Relaxed structures: Pnma SrRuO3(010) on Cm InGa3N4(010) [wurtzite (11-20)]

2 cells of SrRuO3(010) on 1 of InGa3N4(010), with [001] along [001]; the film is strained by +2.0% and −3.6% in the plane and +0.9% along its normal. The learned potential PET-MAD placed the film on the substrate, for up to three pairs of terminations. DFT then relaxed up to 6 Å on each side of the interface, with the rest of the substrate held and the rest of the film rigid, and the same atoms of each slab alone.

The strained slab of Pnma SrRuO3(010) alone (36 O, 12 Ru and 12 Sr atoms), relaxed in r2SCAN+rVV10:
60
Lattice="5.6767 0 0 0.0513 10.6655 0 0 0 24" pbc="T T F"
O 1.694 1.778 7.002
O 1.94 4.446 7.021
O 1.72 7.111 7.002
O 1.966 9.778 7.021
Ru 3.178 0.558 7.297
Ru 0.446 3.223 7.297
Ru 3.203 5.891 7.297
Ru 0.471 8.556 7.297
O 4.561 1.973 7.446
O 4.586 7.306 7.446
O 4.751 4.64 7.454
O 4.777 9.972 7.454
Sr 0.375 0.618 9.105
Sr 3.251 3.288 9.107
Sr 0.4 5.951 9.105
Sr 3.277 8.621 9.107
O 2.85 0.571 9.208
O 0.775 3.215 9.208
O 2.876 5.904 9.208
O 0.8 8.548 9.208
O 4.478 2.056 10.909
O 4.838 4.723 10.899
O 4.503 7.389 10.909
O 4.864 10.056 10.899
Ru 3.237 0.539 11.164
Ru 0.386 3.204 11.163
Ru 3.262 5.871 11.164
Ru 0.412 8.536 11.163
O 1.635 1.692 11.389
O 1.999 4.359 11.377
O 1.66 7.024 11.389
O 2.025 9.691 11.377
Sr 0.404 0.42 13.104
O 3.538 0.558 13.104
Sr 3.217 3.086 13.104
O 0.085 3.225 13.104
Sr 0.429 5.752 13.104
O 3.563 5.891 13.104
Sr 3.243 8.419 13.104
O 0.111 8.557 13.104
O 1.646 1.716 14.856
O 1.988 4.382 14.856
O 1.671 7.049 14.856
O 2.014 9.715 14.856
Ru 3.224 0.539 15.083
Ru 0.399 3.205 15.083
Ru 3.25 5.872 15.083
Ru 0.424 8.538 15.083
O 4.485 2.028 15.311
O 4.828 4.694 15.311
O 4.511 7.361 15.311
O 4.854 10.027 15.311
O 2.91 0.519 17.063
Sr 0.368 0.658 17.063
O 0.712 3.186 17.063
Sr 3.256 3.324 17.063
O 2.936 5.852 17.063
Sr 0.393 5.991 17.063
O 0.738 8.518 17.063
Sr 3.282 8.657 17.063

The interface (42 Ga, 14 In, 56 N, 36 O, 12 Ru and 12 Sr atoms), relaxed in r2SCAN+rVV10:
172
Lattice="5.6767 0 0 0.0513 10.6655 0 0 0 48" pbc="T T F"
N 0.993 0.773 7.15
In 2.765 5.261 7.302
N 0.87 6.091 7.307
N 2.895 3.227 7.362
N 2.797 8.745 7.491
Ga 1.182 2.551 7.604
Ga 2.637 10.587 7.573
Ga 1.158 7.874 7.654
In 5.63 0.019 8.824
Ga 3.817 2.658 8.941
Ga 5.699 5.362 8.891
N 3.924 6.105 8.853
N 3.65 0.702 8.966
N 0.016 3.348 8.953
Ga 3.828 8.039 8.961
N 5.69 8.57 9.019
N 1.018 0.766 10.534
Ga 2.792 0.013 10.607
Ga 0.97 2.702 10.62
N 2.871 3.216 10.597
In 2.882 5.346 10.551
N 0.857 5.998 10.574
Ga 0.977 7.957 10.63
N 2.851 8.668 10.614
In 0.002 0 12.213
N 3.672 0.67 12.213
Ga 3.78 2.625 12.213
N 5.662 3.346 12.213
Ga 5.674 5.354 12.213
N 3.914 6.117 12.213
Ga 3.816 8.043 12.213
N 0.043 8.541 12.213
Ga 2.81 0.021 13.845
N 1.05 0.784 13.845
Ga 0.952 2.711 13.845
N 2.856 3.208 13.845
In 2.866 5.333 13.845
N 0.859 6.002 13.845
Ga 0.968 7.957 13.845
N 2.85 8.679 13.845
In 0.002 0 15.476
N 3.672 0.67 15.476
Ga 3.78 2.625 15.476
N 5.662 3.346 15.476
Ga 5.674 5.354 15.476
N 3.914 6.117 15.476
Ga 3.816 8.043 15.476
N 0.043 8.541 15.476
Ga 2.81 0.021 17.108
N 1.05 0.784 17.108
Ga 0.952 2.711 17.108
N 2.856 3.208 17.108
In 2.866 5.333 17.108
N 0.859 6.002 17.108
Ga 0.968 7.957 17.108
N 2.85 8.679 17.108
In 0.002 0 18.74
N 3.672 0.67 18.74
Ga 3.78 2.625 18.74
N 5.662 3.346 18.74
Ga 5.674 5.354 18.74
N 3.914 6.117 18.74
Ga 3.816 8.043 18.74
N 0.043 8.541 18.74
Ga 2.81 0.021 20.371
N 1.05 0.784 20.371
Ga 0.952 2.711 20.371
N 2.856 3.208 20.371
In 2.866 5.333 20.371
N 0.859 6.002 20.371
Ga 0.968 7.957 20.371
N 2.85 8.679 20.371
In 0.002 0 22.003
N 3.672 0.67 22.003
Ga 3.78 2.625 22.003
N 5.662 3.346 22.003
Ga 5.674 5.354 22.003
N 3.914 6.117 22.003
Ga 3.816 8.043 22.003
N 0.043 8.541 22.003
Ga 2.81 0.021 23.635
N 1.05 0.784 23.635
Ga 0.952 2.711 23.635
N 2.856 3.208 23.635
In 2.866 5.333 23.635
N 0.859 6.002 23.635
Ga 0.968 7.957 23.635
N 2.85 8.679 23.635
N 5.644 3.338 25.238
N 5.712 8.54 25.244
In 0.013 0.005 25.291
N 3.672 0.664 25.257
Ga 3.764 2.622 25.265
Ga 5.667 5.347 25.275
N 3.899 6.105 25.296
Ga 3.812 8.034 25.265
Ga 2.833 0.015 26.906
Ga 0.909 2.713 26.884
N 2.793 3.218 26.898
N 0.852 5.999 26.939
Ga 0.936 7.955 26.893
N 2.815 8.666 26.924
N 1.07 0.783 26.958
In 2.859 5.335 26.967
Ga 3.806 2.573 28.425
N 5.559 3.359 28.394
Ga 3.862 7.95 28.444
N 5.657 8.557 28.428
N 3.709 0.693 28.46
Ga 5.598 5.274 28.492
In 5.726 10.635 28.543
N 3.9 6.081 28.607
O 0.67 5.517 30.449
O 3.112 2.897 30.458
O 3.127 8.284 30.47
O 0.683 0.245 30.573
Sr 0.571 2.854 30.732
Sr 0.592 8.114 30.747
Sr 3.157 0.174 30.781
Sr 3.174 5.483 30.794
O 4.609 1.428 32.377
O 4.812 4.088 32.372
O 4.631 6.762 32.351
O 4.853 9.421 32.373
Ru 3.304 2.862 32.516
Ru 0.446 5.524 32.512
Ru 3.333 8.203 32.507
Ru 0.427 0.199 32.557
O 1.821 6.933 32.712
O 1.788 1.612 32.755
O 1.94 4.261 32.751
O 1.98 9.607 32.777
O 0.138 0.185 34.527
Sr 3.276 0.247 34.509
Sr 0.439 2.919 34.497
O 3.571 2.853 34.512
O 0.169 5.53 34.509
Sr 3.298 5.578 34.497
Sr 0.467 8.234 34.491
O 3.596 8.172 34.509
O 1.693 1.659 36.226
O 2.036 4.325 36.226
O 1.719 6.992 36.226
O 2.061 9.658 36.226
Ru 0.431 0.17 36.453
Ru 3.283 2.836 36.453
Ru 0.457 5.503 36.453
Ru 3.308 8.169 36.453
O 4.53 1.347 36.681
O 4.872 4.014 36.681
O 4.555 6.68 36.681
O 4.898 9.346 36.681
Sr 3.288 0.051 38.433
O 0.745 0.19 38.433
Sr 0.425 2.717 38.433
O 2.969 2.856 38.433
Sr 3.314 5.384 38.433
O 0.771 5.522 38.433
Sr 0.451 8.05 38.433
O 2.995 8.189 38.433
O 4.53 1.347 40.186
O 4.872 4.014 40.186
O 4.555 6.68 40.186
O 4.898 9.346 40.186
Ru 0.431 0.17 40.413
Ru 3.283 2.836 40.413
Ru 0.457 5.503 40.413
Ru 3.308 8.169 40.413
O 1.693 1.659 40.64
O 2.036 4.325 40.64
O 1.719 6.992 40.64
O 2.061 9.658 40.64

The strained slab of Pnma SrRuO3(010) alone (36 O, 12 Ru and 12 Sr atoms), relaxed in r2SCAN+rVV10:
60
Lattice="5.6767 0 0 0.0513 10.6655 0 0 0 24" pbc="T T F"
O 0.586 0.151 6.939
O 3.041 2.823 6.939
O 0.612 5.484 6.939
O 3.067 8.156 6.939
Sr 3.147 0.089 7.125
Sr 0.478 2.757 7.121
Sr 3.173 5.422 7.125
Sr 0.503 8.09 7.121
O 4.463 1.295 8.757
O 4.852 3.962 8.762
O 4.488 6.628 8.757
O 4.878 9.295 8.762
Ru 0.385 0.159 8.92
Ru 3.244 2.824 8.92
Ru 0.41 5.492 8.92
Ru 3.269 8.157 8.92
O 1.616 1.704 9.09
O 2.03 4.372 9.1
O 1.641 7.037 9.09
O 2.055 9.705 9.1
O 0.121 0.173 10.928
Sr 3.241 0.244 10.939
O 3.511 2.833 10.928
Sr 0.391 2.912 10.937
O 0.146 5.506 10.928
Sr 3.267 5.576 10.939
Sr 0.416 8.244 10.937
O 3.537 8.166 10.928
O 1.652 1.651 12.649
O 1.994 4.318 12.649
O 1.677 6.984 12.649
O 2.02 9.65 12.649
Ru 0.39 0.162 12.876
Ru 3.242 2.829 12.876
Ru 0.416 5.495 12.876
Ru 3.267 8.161 12.876
O 4.489 1.339 13.104
O 4.831 4.006 13.104
O 4.514 6.672 13.104
O 4.857 9.338 13.104
Sr 3.247 0.043 14.856
O 0.704 0.182 14.856
Sr 0.384 2.71 14.856
O 2.928 2.848 14.856
Sr 3.273 5.376 14.856
O 0.73 5.514 14.856
Sr 0.41 8.042 14.856
O 2.954 8.181 14.856
O 4.489 1.339 16.608
O 4.831 4.006 16.608
O 4.514 6.672 16.608
O 4.857 9.338 16.608
Ru 0.39 0.162 16.836
Ru 3.242 2.829 16.836
Ru 0.416 5.495 16.836
Ru 3.267 8.161 16.836
O 1.652 1.651 17.063
O 1.994 4.318 17.063
O 1.677 6.984 17.063
O 2.02 9.65 17.063
